Relaxed crystal structures

Rb2CaHf3O8 (R-3m), relaxed in r2SCAN:
{"group": "R-3m", "cell": {"a": 6.515, "c": 20.002}, "sites": [["Rb", "6c", 0, 0, 0.1658], ["Ca", "3a", 0, 0, 0], ["Hf", "9e", 0.5, 0, 0], ["O", "6c", 0, 0, 0.385], ["O", "18h", 0.8203, 0.1797, 0.0526]]}

Ca3CdHf4O12 (R3), relaxed in r2SCAN:
{"group": "R3", "cell": {"a": 5.533, "c": 30.34}, "sites": [["Cd", "3a", 0, 0, 0.0684], ["Ca", "3a", 0, 0, 0.9312], ["Ca", "3a", 0, 0, 0.43], ["Ca", "3a", 0, 0, 0.5686], ["Hf", "3a", 0, 0, 0.1739], ["Hf", "3a", 0, 0, 0.3246], ["Hf", "3a", 0, 0, 0.675], ["Hf", "3a", 0, 0, 0.8253], ["O", "9b", 0.0217, 0.6378, 0.0379], ["O", "9b", 0.9785, 0.3718, 0.9617], ["O", "9b", 0.0198, 0.6277, 0.5383], ["O", "9b", 0.981, 0.3697, 0.4615]]}

CaCdHf2O6 (Pmc21), relaxed in r2SCAN:
{"group": "Pmc2_1", "cell": {"a": 7.982, "b": 5.543, "c": 5.674}, "sites": [["Ca", "2a", 0, 0.2335, 0.05], ["Cd", "2b", 0.5, 0.2497, 0.9615], ["Hf", "4c", 0.7508, 0.7483, 0.0005], ["O", "2a", 0, 0.356, 0.4622], ["O", "2b", 0.5, 0.1485, 0.5529], ["O", "4c", 0.3001, 0.4301, 0.1793], ["O", "4c", 0.1901, 0.047, 0.7908]]}
